Relaxed structures: Pnma PrScO3(101) on Pm-3m SrTiO3(100)

1 cell of PrScO3(101) on 4 of SrTiO3(100), with [10-1] along [010]; the film is strained by −2.9% and −3.3% in the plane and +2.8% along its normal. The learned potential PET-MAD placed the film on the substrate, for up to three pairs of terminations. DFT then relaxed up to 6 Å on each side of the interface, with the rest of the substrate held and the rest of the film rigid, and the same atoms of each slab alone.

The interface (120 O, 20 Pr, 20 Sc, 20 Sr and 20 Ti atoms), relaxed in r2SCAN+rVV10:
200
Lattice="7.804 0 0 0 7.804 0 0 0 51.84" pbc="T T F"
O 1.948 1.948 6.615
O 5.85 1.948 6.615
O 1.948 5.85 6.615
O 5.85 5.85 6.615
Sr 0.004 0.002 6.823
Sr 3.906 0.002 6.823
Sr 0.004 3.904 6.823
Sr 3.906 3.904 6.823
Ti 1.952 1.952 8.515
Ti 5.854 1.952 8.515
Ti 1.952 5.854 8.515
Ti 5.854 5.854 8.515
O 3.901 1.949 8.561
O 7.803 1.949 8.561
O 1.95 3.9 8.56
O 5.852 3.9 8.56
O 3.901 5.851 8.561
O 7.803 5.851 8.561
O 1.95 7.802 8.56
O 5.852 7.802 8.56
O 1.95 1.949 10.526
O 5.852 1.949 10.526
O 1.95 5.851 10.526
O 5.852 5.851 10.526
Sr 0.002 0.001 10.569
Sr 3.904 0.001 10.569
Sr 0.002 3.903 10.569
Sr 3.904 3.903 10.569
O 1.951 0 12.461
O 5.853 0 12.461
O 0 1.951 12.461
Ti 1.951 1.951 12.461
O 3.902 1.951 12.461
Ti 5.853 1.951 12.461
O 1.951 3.902 12.461
O 5.853 3.902 12.461
O 0 5.853 12.461
Ti 1.951 5.853 12.461
O 3.902 5.853 12.461
Ti 5.853 5.853 12.461
Sr 0 0 14.412
Sr 3.902 0 14.412
O 1.951 1.951 14.412
O 5.853 1.951 14.412
Sr 0 3.902 14.412
Sr 3.902 3.902 14.412
O 1.951 5.853 14.412
O 5.853 5.853 14.412
O 1.951 0 16.363
O 5.853 0 16.363
O 0 1.951 16.363
Ti 1.951 1.951 16.363
O 3.902 1.951 16.363
Ti 5.853 1.951 16.363
O 1.951 3.902 16.363
O 5.853 3.902 16.363
O 0 5.853 16.363
Ti 1.951 5.853 16.363
O 3.902 5.853 16.363
Ti 5.853 5.853 16.363
Sr 0 0 18.314
Sr 3.902 0 18.314
O 1.951 1.951 18.314
O 5.853 1.951 18.314
Sr 0 3.902 18.314
Sr 3.902 3.902 18.314
O 1.951 5.853 18.314
O 5.853 5.853 18.314
O 3.907 1.877 20.232
O 2.028 3.903 20.206
O 3.906 5.927 20.236
O 1.879 0.001 20.295
O 5.932 0 20.281
Ti 1.955 1.965 20.272
Ti 5.845 1.956 20.269
O 7.8 2.025 20.298
O 5.779 3.902 20.261
Ti 1.956 5.835 20.271
Ti 5.847 5.843 20.268
O 7.8 5.778 20.294
Sr 0.022 7.799 22.136
Sr 3.908 7.801 22.131
O 5.776 1.985 22.237
O 2.012 2.053 22.201
Sr 3.896 3.9 22.212
Sr 7.796 3.897 22.229
O 2.002 5.758 22.203
O 5.785 5.822 22.237
O 2.24 0.004 23.956
O 7.786 1.692 24.029
O 7.785 6.123 24.048
O 5.516 0.003 24.159
Ti 1.883 1.91 24.188
Ti 5.884 1.894 24.201
Ti 1.882 5.874 24.188
Ti 5.884 5.899 24.2
O 1.67 3.908 24.292
O 6.089 3.905 24.301
O 3.899 5.624 24.341
O 3.9 2.182 24.355
O 1.758 1.598 26.029
Pr 4.008 3.906 26.035
O 1.777 6.209 26.028
O 6.085 1.806 26.119
O 6.061 5.999 26.118
Pr 3.723 7.801 26.131
Pr 7.715 3.895 26.359
Pr 7.794 7.795 26.501
O 2.075 3.9 27.095
O 5.534 3.9 27.77
O 3.903 1.509 27.939
O 3.902 6.294 27.947
O 1.529 0 28.236
Sc 5.809 2.008 28.347
Sc 2.019 2.165 28.332
Sc 2.018 5.638 28.331
Sc 5.809 5.792 28.346
O 7.798 2.387 28.421
O 7.798 5.415 28.396
O 6.29 7.803 28.581
O 2.116 3.904 29.426
Pr 4.026 7.802 30.11
Pr 0.288 0.003 30.27
O 5.545 2.284 30.383
O 5.557 5.514 30.378
O 2.301 1.513 30.46
Pr 7.713 3.898 30.468
O 2.288 6.295 30.459
Pr 3.805 3.902 30.845
O 1.676 3.901 31.936
O 7.781 1.541 32.068
O 7.771 6.294 32.096
O 5.279 7.8 32.229
Sc 1.918 1.952 32.502
Sc 5.817 1.953 32.503
Sc 1.918 5.856 32.501
Sc 5.817 5.855 32.501
O 6.362 3.912 32.775
O 3.855 2.355 32.944
O 3.866 5.409 32.905
O 2.162 0.006 33.069
Pr 0.074 0.015 34.322
Pr 4.038 0.015 34.429
O 6.146 1.603 34.578
O 1.453 2.304 34.575
O 1.513 5.444 34.569
O 6.091 6.266 34.582
Pr 3.563 3.891 34.726
Pr 7.527 3.893 34.828
O 5.444 3.901 36.084
O 3.745 1.541 36.216
O 3.735 6.294 36.244
O 1.242 7.8 36.377
Sc 5.686 1.952 36.65
Sc 1.781 5.855 36.648
Sc 5.686 5.856 36.648
Sc 1.781 1.953 36.651
O 2.326 3.912 36.922
O 7.623 2.355 37.091
O 7.634 5.409 37.052
O 5.93 0.006 37.216
Pr 3.842 0.015 38.469
Pr 0.002 0.015 38.576
O 2.11 1.603 38.726
O 5.221 2.304 38.722
O 5.281 5.444 38.716
O 2.055 6.266 38.729
Pr 7.331 3.891 38.873
Pr 3.491 3.893 38.975
O 1.408 3.901 40.231
O 7.529 1.544 40.397
O 7.527 6.282 40.431
O 4.974 7.801 40.52
Sc 1.702 1.933 40.774
Sc 5.554 1.911 40.801
Sc 1.7 5.879 40.761
Sc 5.555 5.885 40.793
O 6.115 3.897 41.058
O 3.627 2.421 41.205
O 3.625 5.366 41.166
O 1.951 0.005 41.287
O 1.35 2.302 42.827
O 1.374 5.505 42.827
Pr 7.723 7.796 42.769
Pr 3.675 0.004 42.866
O 5.853 1.527 42.891
Pr 7.502 3.91 42.908
O 5.83 6.265 42.89
Pr 3.429 3.907 43.055
O 1.695 0.005 44.201
O 5.572 3.902 44.428
O 3.693 1.688 44.671
O 3.694 6.133 44.695
Sc 5.637 2.005 44.828
Sc 5.63 5.799 44.832
Sc 1.619 1.916 44.898
Sc 1.625 5.896 44.9
O 1.828 3.907 44.959
O 7.487 1.638 45.21
O 7.489 6.18 45.172

The strained slab of Pnma PrScO3(101) alone (60 O, 20 Pr and 20 Sc atoms), relaxed in r2SCAN+rVV10:
100
Lattice="7.804 0 0 0 7.804 0 0 0 33.6" pbc="T T F"
O 2.766 0.005 6.642
Pr 0.771 0.004 7.638
Pr 4.614 0.003 7.828
O 6.498 1.638 7.95
O 6.498 6.172 7.948
O 1.73 2.431 8.117
O 1.73 5.383 8.114
Pr 3.582 3.907 8.276
Pr 7.715 3.907 8.309
O 5.604 3.905 9.498
O 4.003 1.519 9.585
O 4.003 6.29 9.583
O 1.433 0.004 9.844
Sc 5.969 1.948 10
Sc 5.969 5.863 10.002
Sc 2.03 1.937 10.107
Sc 2.027 5.876 10.105
O 2.662 3.907 10.384
O 0.08 2.444 10.502
O 0.081 5.359 10.495
O 6.191 0.004 10.613
Pr 4.157 0.004 11.892
Pr 0.264 0.006 12.018
O 5.516 5.489 12.143
O 2.361 1.555 12.165
O 5.508 2.322 12.151
O 2.352 6.26 12.164
Pr 7.553 3.903 12.321
Pr 3.768 3.909 12.436
O 1.679 3.904 13.662
O 7.784 1.544 13.795
O 7.774 6.296 13.823
O 5.281 7.802 13.955
Sc 1.921 1.955 14.229
Sc 5.82 1.956 14.229
Sc 1.92 5.859 14.227
Sc 5.82 5.858 14.227
O 6.365 3.915 14.501
O 3.869 5.411 14.631
O 3.858 2.358 14.67
O 2.165 0.009 14.795
Pr 0.076 0.017 16.048
Pr 4.04 0.018 16.155
O 6.148 1.606 16.305
O 1.455 2.306 16.301
O 1.516 5.447 16.295
O 6.094 6.269 16.308
Pr 3.566 3.894 16.452
Pr 7.53 3.896 16.554
O 5.447 3.904 17.81
O 3.748 1.544 17.942
O 3.738 6.296 17.97
O 1.245 7.802 18.103
Sc 1.784 1.956 18.377
Sc 5.689 1.955 18.376
Sc 1.784 5.858 18.374
Sc 5.688 5.859 18.375
O 2.329 3.915 18.649
O 7.626 2.358 18.818
O 7.636 5.411 18.779
O 5.933 0.009 18.942
Pr 3.844 0.017 20.195
Pr 0.004 0.018 20.302
O 5.223 2.306 20.449
O 5.284 5.447 20.442
O 2.112 1.606 20.452
O 2.058 6.269 20.456
Pr 7.333 3.894 20.6
Pr 3.494 3.896 20.701
O 1.411 3.904 21.957
O 7.532 1.546 22.123
O 4.976 -0.001 22.246
O 7.53 6.285 22.158
Sc 1.705 1.935 22.5
Sc 5.557 1.914 22.527
Sc 1.703 5.882 22.488
Sc 5.558 5.887 22.519
O 6.118 3.9 22.785
O 3.63 2.423 22.931
O 3.627 5.369 22.892
O 1.954 0.008 23.013
Pr 7.725 7.798 24.495
Pr 3.678 0.007 24.593
O 5.856 1.53 24.617
O 1.353 2.304 24.553
Pr 7.505 3.913 24.634
O 1.377 5.507 24.553
O 5.833 6.268 24.616
Pr 3.431 3.909 24.781
O 1.697 0.008 25.927
O 5.575 3.905 26.155
O 3.696 1.69 26.397
O 3.697 6.136 26.422
Sc 1.622 1.919 26.624
Sc 5.639 2.008 26.554
Sc 5.633 5.801 26.558
Sc 1.628 5.899 26.626
O 1.831 3.909 26.685
O 7.49 1.641 26.936
O 7.491 6.182 26.898

The interface (120 O, 20 Pr, 20 Sc, 20 Sr and 20 Ti atoms), relaxed in r2SCAN+rVV10:
200
Lattice="7.804 0 0 0 7.804 0 0 0 53.76" pbc="T T F"
O 1.989 0.034 7.081
O 5.891 0.034 7.081
O 0.046 1.979 7.088
O 3.948 1.979 7.088
O 1.989 3.936 7.081
O 5.891 3.936 7.081
O 0.046 5.881 7.088
O 3.948 5.881 7.088
Ti 1.89 1.905 7.175
Ti 5.792 1.905 7.175
Ti 1.89 5.807 7.175
Ti 5.792 5.807 7.175
Sr 3.867 3.886 8.915
Sr 7.769 3.886 8.915
Sr 3.867 7.788 8.915
Sr 7.769 7.788 8.915
O 1.97 1.957 9.016
O 5.872 1.957 9.016
O 1.97 5.859 9.016
O 5.872 5.859 9.016
O 1.979 0.001 10.967
O 5.881 0.001 10.967
Ti 1.908 1.948 10.984
Ti 5.81 1.948 10.984
O 0.022 1.952 10.966
O 3.924 1.952 10.966
O 1.979 3.902 10.967
O 5.881 3.902 10.967
Ti 1.908 5.85 10.984
Ti 5.81 5.85 10.984
O 0.022 5.854 10.966
O 3.924 5.854 10.966
Sr 0 0 12.905
Sr 3.902 0 12.905
O 1.951 1.951 12.905
O 5.853 1.951 12.905
Sr 0 3.902 12.905
Sr 3.902 3.902 12.905
O 1.951 5.853 12.905
O 5.853 5.853 12.905
O 1.951 0 14.856
O 5.853 0 14.856
O 0 1.951 14.856
Ti 1.951 1.951 14.856
O 3.902 1.951 14.856
Ti 5.853 1.951 14.856
O 1.951 3.902 14.856
O 5.853 3.902 14.856
O 0 5.853 14.856
Ti 1.951 5.853 14.856
O 3.902 5.853 14.856
Ti 5.853 5.853 14.856
Sr 0 0 16.808
Sr 3.902 0 16.808
O 1.951 1.951 16.808
O 5.853 1.951 16.808
Sr 0 3.902 16.808
Sr 3.902 3.902 16.808
O 1.951 5.853 16.808
O 5.853 5.853 16.808
O 1.951 0 18.758
O 5.853 0 18.758
O 0 1.951 18.758
Ti 1.951 1.951 18.758
O 3.902 1.951 18.758
Ti 5.853 1.951 18.758
O 1.951 3.902 18.758
O 5.853 3.902 18.758
O 0 5.853 18.758
Ti 1.951 5.853 18.758
O 3.902 5.853 18.758
Ti 5.853 5.853 18.758
O 1.978 1.984 20.694
O 5.833 1.993 20.714
Sr 3.905 3.9 20.693
Sr 7.8 3.901 20.681
O 1.977 5.823 20.695
O 5.833 5.816 20.715
Sr 3.905 7.802 20.69
Sr 7.797 7.801 20.686
O 1.898 0.003 22.55
O 5.913 0.004 22.586
Ti 1.938 1.936 22.648
O 0 2.023 22.594
O -0.001 5.788 22.597
Ti 1.939 5.859 22.65
O 3.91 1.889 22.699
Ti 5.856 1.932 22.681
O 2.002 3.905 22.702
O 3.909 5.921 22.698
Ti 5.856 5.855 22.683
O 5.793 3.907 22.78
Sr 0.07 3.898 24.507
Sr 3.817 3.9 24.55
Sr 0.035 7.802 24.536
Sr 3.825 7.802 24.507
O 1.875 1.821 24.566
O 5.974 1.79 24.645
O 1.876 5.987 24.567
O 5.971 6.024 24.646
O 3.966 2.418 26.519
O 1.494 3.902 26.534
O 3.966 5.383 26.52
Sc 1.995 1.915 26.654
Sc 5.9 2.024 26.682
Sc 5.9 5.784 26.684
Sc 1.995 5.888 26.656
O 2.651 0 26.903
O 7.803 1.437 26.985
O -0.001 6.368 26.989
O 6.29 3.904 27.068
Pr 3.983 3.9 28.465
Pr 0.288 3.898 28.623
O 5.536 1.511 28.703
O 5.533 6.309 28.702
O 2.242 2.295 28.774
O 2.246 5.505 28.775
Pr 7.571 0.004 28.879
Pr 3.673 0.006 29.009
O 1.615 7.801 30.3
O 7.744 2.407 30.441
O 7.741 5.404 30.421
O 5.231 3.91 30.509
Sc 1.881 1.943 30.838
Sc 5.79 1.958 30.804
Sc 1.877 5.856 30.826
Sc 5.794 5.862 30.796
O 6.358 0.008 31.083
O 3.839 1.496 31.193
O 3.834 6.287 31.216
O 2.156 3.9 31.355
Pr 0.058 3.918 32.621
Pr 4.022 3.919 32.729
O 1.498 1.544 32.869
O 6.075 2.366 32.882
O 6.13 5.506 32.878
O 1.437 6.207 32.875
Pr 3.547 7.795 33.026
Pr 7.511 7.797 33.128
O 5.428 0.001 34.383
O 3.72 2.393 34.544
O 3.729 5.445 34.516
O 1.226 3.899 34.676
Sc 1.766 1.955 34.948
Sc 5.67 1.956 34.948
Sc 5.67 5.856 34.95
Sc 1.765 5.857 34.95
O 2.31 0.012 35.222
O 7.618 1.508 35.352
O 7.607 6.259 35.391
O 5.914 3.91 35.516
Pr 3.826 3.918 36.769
Pr 7.79 3.919 36.876
O 5.265 1.544 37.016
O 2.039 2.366 37.029
O 2.094 5.506 37.026
O 5.205 6.207 37.022
Pr 7.315 7.795 37.173
Pr 3.475 7.797 37.275
O 1.392 0.001 38.531
O 7.487 2.393 38.691
O 7.497 5.445 38.663
O 4.994 3.899 38.824
Sc 1.634 1.956 39.096
Sc 5.533 1.955 39.096
Sc 1.634 5.856 39.097
Sc 5.533 5.857 39.098
O 6.078 0.012 39.37
O 3.582 1.508 39.5
O 3.571 6.259 39.539
O 1.878 3.91 39.664
Pr 7.58 3.902 40.943
Pr 3.779 3.911 41.037
O 1.227 1.565 41.172
O 5.845 2.309 41.192
O 5.856 5.503 41.187
O 1.214 6.245 41.173
Pr 3.353 0.003 41.312
Pr 7.237 0.005 41.41
O 5.216 0.003 42.738
O 3.494 2.439 42.85
O 3.498 5.381 42.843
O 0.921 3.907 42.976
Sc 1.549 1.939 43.237
Sc 1.551 5.874 43.233
Sc 5.416 1.95 43.342
Sc 5.419 5.862 43.349
O 2.141 0.005 43.52
O 7.383 1.551 43.767
O 5.774 3.907 43.85
O 7.386 6.255 43.783
Pr 3.652 3.901 45.101
Pr 7.781 3.912 45.1
O 1.836 2.458 45.241
O 1.846 5.354 45.238
O 4.898 1.635 45.395
O 4.904 6.176 45.398
Pr 6.808 0.007 45.546
Pr 2.841 0 45.721
O 0.858 0 46.669

The strained slab of Pnma PrScO3(101) alone (60 O, 20 Pr and 20 Sc atoms), relaxed in r2SCAN+rVV10:
100
Lattice="7.804 0 0 0 7.804 0 0 0 33.6" pbc="T T F"
O 3.902 6.194 6.643
O 3.9 1.613 6.68
O 1.777 3.908 6.911
Sc 1.963 1.912 6.972
Sc 1.97 5.903 6.974
Sc 5.733 2.023 7.089
Sc 5.729 5.801 7.09
O 7.68 1.739 7.245
O 7.681 6.07 7.259
O 1.839 0.005 7.626
O 5.777 3.912 7.551
Pr 0.179 3.907 8.775
Pr 7.671 0.007 9.012
O 5.524 1.514 9.004
O 2.227 2.283 9.028
Pr 3.863 3.902 9.031
O 2.248 5.535 9.029
O 5.508 6.322 9.002
Pr 3.618 0.019 9.103
O 1.615 0.004 10.562
O 7.759 2.454 10.679
O 7.757 5.381 10.652
O 5.28 3.918 10.839
Sc 1.872 1.928 11.098
Sc 5.829 1.925 11.077
Sc 1.871 5.885 11.086
Sc 5.831 5.91 11.068
O 6.443 0.015 11.348
O 3.854 1.514 11.431
O 2.232 3.907 11.537
O 3.851 6.279 11.471
Pr 0.089 3.925 12.88
Pr 4.053 3.925 12.987
O 1.529 1.55 13.127
O 6.106 2.373 13.14
O 6.161 5.513 13.136
O 1.468 6.214 13.133
Pr 3.578 7.801 13.284
Pr 7.542 0 13.386
O 5.459 0.007 14.642
O 3.751 2.4 14.802
O 3.76 5.452 14.774
O 1.258 3.906 14.934
Sc 1.797 1.962 15.206
Sc 5.701 1.963 15.206
Sc 1.796 5.864 15.209
Sc 5.701 5.862 15.208
O 2.341 0.019 15.48
O 7.649 1.515 15.61
O 7.638 6.265 15.649
O 5.945 3.917 15.774
Pr 3.857 3.925 17.027
Pr 0.017 3.925 17.134
O 5.296 1.55 17.274
O 2.07 2.373 17.287
O 2.125 5.513 17.284
O 5.236 6.214 17.28
Pr 7.346 7.801 17.431
Pr 3.506 0 17.533
O 1.423 0.007 18.789
O 7.519 2.4 18.949
O 7.528 5.452 18.921
O 5.026 3.906 19.082
Sc 1.665 1.963 19.354
Sc 5.564 1.962 19.354
Sc 1.665 5.862 19.355
Sc 5.564 5.864 19.356
O 6.109 0.019 19.628
O 3.613 1.515 19.758
O 3.602 6.265 19.797
O 1.909 3.917 19.922
Pr 7.611 3.909 21.201
Pr 3.81 3.917 21.295
O 1.258 1.572 21.43
O 5.876 2.316 21.45
O 5.887 5.51 21.445
O 1.246 6.251 21.431
Pr 3.384 0.01 21.57
Pr 7.269 0.012 21.669
O 5.247 0.01 22.996
O 3.525 2.446 23.108
O 3.529 5.388 23.102
O 0.952 3.914 23.234
Sc 1.581 1.945 23.495
Sc 1.582 5.88 23.491
Sc 5.447 1.957 23.6
Sc 5.45 5.869 23.607
O 2.172 0.012 23.778
O 7.414 1.558 24.025
O 7.418 6.262 24.041
O 5.805 3.913 24.108
Pr 0.008 3.919 25.358
Pr 3.683 3.907 25.359
O 1.867 2.465 25.499
O 1.877 5.36 25.496
O 4.929 1.641 25.654
O 4.935 6.183 25.656
Pr 6.839 0.013 25.804
Pr 2.872 0.007 25.979
O 0.889 0.007 26.927

The interface (120 O, 20 Pr, 20 Sc, 20 Sr and 20 Ti atoms), relaxed in r2SCAN+rVV10:
200
Lattice="7.804 0 0 0 7.804 0 0 0 53.76" pbc="T T F"
O 1.948 1.948 7.006
O 5.85 1.948 7.006
O 1.948 5.85 7.006
O 5.85 5.85 7.006
Sr 0.004 0.002 7.215
Sr 3.906 0.002 7.215
Sr 0.004 3.904 7.215
Sr 3.906 3.904 7.215
Ti 1.952 1.952 8.907
Ti 5.854 1.952 8.907
Ti 1.952 5.854 8.907
Ti 5.854 5.854 8.907
O 3.901 1.949 8.952
O 7.803 1.949 8.952
O 1.95 3.9 8.951
O 5.852 3.9 8.951
O 3.901 5.851 8.952
O 7.803 5.851 8.952
O 1.95 7.802 8.951
O 5.852 7.802 8.951
O 1.95 1.949 10.918
O 5.852 1.949 10.918
O 1.95 5.851 10.918
O 5.852 5.851 10.918
Sr 0.002 0.001 10.96
Sr 3.904 0.001 10.96
Sr 0.002 3.903 10.96
Sr 3.904 3.903 10.96
O 1.951 0 12.853
O 5.853 0 12.853
O 0 1.951 12.853
Ti 1.951 1.951 12.853
O 3.902 1.951 12.853
Ti 5.853 1.951 12.853
O 1.951 3.902 12.853
O 5.853 3.902 12.853
O 0 5.853 12.853
Ti 1.951 5.853 12.853
O 3.902 5.853 12.853
Ti 5.853 5.853 12.853
Sr 0 0 14.804
Sr 3.902 0 14.804
O 1.951 1.951 14.804
O 5.853 1.951 14.804
Sr 0 3.902 14.804
Sr 3.902 3.902 14.804
O 1.951 5.853 14.804
O 5.853 5.853 14.804
O 1.951 0 16.755
O 5.853 0 16.755
O 0 1.951 16.755
Ti 1.951 1.951 16.755
O 3.902 1.951 16.755
Ti 5.853 1.951 16.755
O 1.951 3.902 16.755
O 5.853 3.902 16.755
O 0 5.853 16.755
Ti 1.951 5.853 16.755
O 3.902 5.853 16.755
Ti 5.853 5.853 16.755
Sr 0 0 18.706
Sr 3.902 0 18.706
O 1.951 1.951 18.706
O 5.853 1.951 18.706
Sr 0 3.902 18.706
Sr 3.902 3.902 18.706
O 1.951 5.853 18.706
O 5.853 5.853 18.706
O 2.009 0.012 20.634
O 5.795 0.015 20.622
Ti 5.851 1.91 20.632
O 1.894 3.914 20.639
Ti 1.951 1.915 20.658
O 7.798 1.904 20.671
O 3.909 2.019 20.656
O 5.91 3.912 20.675
Ti 1.95 5.823 20.656
O 3.905 5.805 20.668
Ti 5.856 5.823 20.659
O 7.801 5.92 20.66
O 5.843 1.926 22.619
O 1.965 1.975 22.59
Sr 3.89 3.849 22.604
Sr 0.014 3.856 22.619
O 1.947 5.892 22.593
O 5.86 5.938 22.611
Sr 0.005 7.737 22.644
Sr 3.897 7.743 22.634
O 1.95 0.048 24.417
O 1.99 3.946 24.383
O 5.817 3.954 24.351
O 5.843 0.067 24.516
Ti 1.94 1.821 24.534
Ti 5.861 1.847 24.478
Ti 1.96 5.709 24.536
Ti 5.846 5.712 24.535
O 7.786 2.112 24.616
O 3.909 5.949 24.636
O 7.798 5.893 24.645
O 3.924 2.032 24.669
O 1.956 2.116 26.464
O 2.011 5.949 26.51
O 5.781 5.87 26.608
Sc 0.018 2.518 26.744
Sc 0.011 6.306 26.733
Sc 3.905 6.509 26.707
Sc 3.882 2.385 26.757
O 5.822 2.539 26.822
O 7.666 0.459 26.986
O 4.011 0.522 27.402
O 0.003 4.387 27.48
Pr 1.914 0.551 28.65
Pr 6.057 0.544 28.68
O 3.635 3.008 28.71
O 3.778 5.934 28.717
Pr 5.755 4.384 28.812
O 0.369 2.222 28.883
O 0.34 6.64 28.881
Pr 1.734 4.499 29.025
O 5.837 2.082 30.407
O 7.456 4.452 30.416
O 5.852 6.927 30.541
O 3.329 0.569 30.564
Sc 3.894 2.544 30.833
Sc 3.919 6.39 30.834
Sc 7.779 2.529 30.888
Sc 7.772 6.381 30.906
O 4.515 4.464 31.114
O 1.956 5.935 31.203
O 1.944 2.961 31.254
O 0.291 0.557 31.374
Pr 5.975 0.572 32.67
Pr 2.135 0.572 32.778
O 4.243 2.16 32.927
O 7.354 2.861 32.924
O 7.415 6.001 32.917
O 4.189 6.824 32.931
Pr 1.661 4.448 33.075
Pr 5.625 4.451 33.176
O 3.541 4.458 34.432
O 1.843 2.099 34.565
O 1.833 6.851 34.593
O 7.144 0.553 34.725
Sc 3.784 2.509 34.998
Sc 7.683 2.51 34.999
Sc 3.783 6.413 34.997
Sc 7.683 6.413 34.997
O 0.424 4.47 35.271
O 5.721 2.913 35.44
O 5.731 5.966 35.401
O 4.027 0.563 35.565
Pr 1.939 0.572 36.818
Pr 5.903 0.572 36.925
O 0.207 2.16 37.075
O 3.318 2.861 37.071
O 3.379 6.001 37.065
O 0.153 6.824 37.078
Pr 5.428 4.448 37.222
Pr 1.589 4.451 37.324
O 7.309 4.458 38.58
O 5.611 2.099 38.712
O 5.601 6.851 38.74
O 3.108 0.553 38.873
Sc 3.647 2.51 39.147
Sc 7.551 2.509 39.146
Sc 3.647 6.413 39.144
Sc 7.551 6.413 39.145
O 4.192 4.47 39.419
O 1.695 5.966 39.548
O 1.685 2.913 39.587
O 7.795 0.563 39.712
Pr 5.694 0.556 40.991
Pr 1.892 0.564 41.086
O 3.969 2.157 41.236
O 7.132 2.898 41.222
O 7.145 6.023 41.221
O 3.959 6.766 41.241
Pr 1.466 4.461 41.361
Pr 5.351 4.463 41.459
O 3.33 4.461 42.787
O 1.611 2.035 42.892
O 1.608 6.897 42.899
O 6.839 0.561 43.025
Sc 7.469 2.527 43.282
Sc 7.467 6.396 43.286
Sc 3.532 2.516 43.397
Sc 3.53 6.408 43.391
O 0.254 4.462 43.569
O 5.5 2.909 43.832
O 5.497 6.009 43.816
O 3.888 0.56 43.898
Pr 1.766 0.554 45.149
Pr 5.895 0.566 45.148
O 7.764 2.007 45.286
O 7.753 6.915 45.289
O 3.018 2.83 45.447
O 3.011 6.092 45.444
Pr 4.922 4.464 45.594
Pr 0.955 4.458 45.77
O 6.775 4.458 46.718
